Relaxed surfaces of O7Ni6Li2 (R-3m)

Miller indices refer to the conventional cell with roughly a = 3.0 Å, c = 51.1 Å. A slab's termination, or an adsorbate's site, needn't be the most stable one. Unless it was free, the lattice is the bulk crystal's, which may come from another functional.

A (1 0 -1 13) slab (10 Li, 30 Ni and 35 O atoms), relaxed in r2SCAN+rVV10+U:
75
Lattice="2.9873 0 0 -1.4936 20.3706 0 0 0 24.2064" pbc="T T F"
Li 0 7.792 6.739
O 1.494 8.791 7.247
Ni 0 10.261 7.482
O 1.494 11.729 7.595
Ni 0 13.18 7.727
O 1.494 14.631 7.788
Ni 0 16.081 7.871
O 1.494 17.534 7.892
Ni 0 18.988 7.95
O 0 0.073 7.956
Ni 1.494 1.531 8.008
O 0 2.981 8.01
Ni 1.494 4.45 8.031
O 0 5.887 7.959
Li 1.494 6.944 8.322
Li 1.494 9.088 9.094
O 0 10.122 9.541
Ni 1.494 11.613 9.663
O 0 13.084 9.783
Ni 1.494 14.552 9.859
O 0 16.014 9.927
Ni 0 0.044 10.022
Ni 1.494 17.481 9.96
O 0 18.946 10.002
O 1.494 1.512 10.061
Ni 0 2.983 10.072
O 1.494 4.459 10.107
Ni 0 5.925 10.121
O 1.494 7.393 10.181
Li 0 8.406 10.61
Li 0 10.534 11.354
O 1.494 11.548 11.782
Ni 0 13.027 11.883
O 1.494 14.49 11.961
Ni 0 15.958 12.012
O 1.494 17.426 12.046
O 0 0 12.103
Ni 1.494 1.471 12.131
Ni 0 18.899 12.075
O 0 2.944 12.16
Ni 1.494 4.413 12.194
O 0 5.881 12.246
Ni 1.494 7.344 12.324
O 0 8.823 12.425
Li 1.494 9.837 12.853
Li 1.494 11.964 13.597
O 0 12.977 14.026
Ni 1.494 14.446 14.085
O 0 15.912 14.099
Ni 1.494 17.388 14.134
O 0 18.858 14.145
O 1.494 1.424 14.205
Ni 0 2.89 14.246
Ni 1.494 20.327 14.184
O 1.494 4.357 14.28
Ni 0 5.819 14.347
O 1.494 7.286 14.424
Ni 0 8.758 14.544
O 1.494 10.248 14.666
Li 0 11.283 15.113
Li 0 13.427 15.884
O 1.494 14.484 16.247
Ni 0 15.921 16.175
O 1.494 17.39 16.196
Ni 0 18.84 16.198
O 1.494 20.298 16.25
Ni 1.494 1.382 16.257
O 0 2.836 16.314
Ni 1.494 4.289 16.336
O 0 5.739 16.418
Ni 1.494 7.191 16.48
O 0 8.642 16.613
Ni 1.494 10.109 16.726
O 0 11.58 16.96
Li 1.494 12.578 17.468
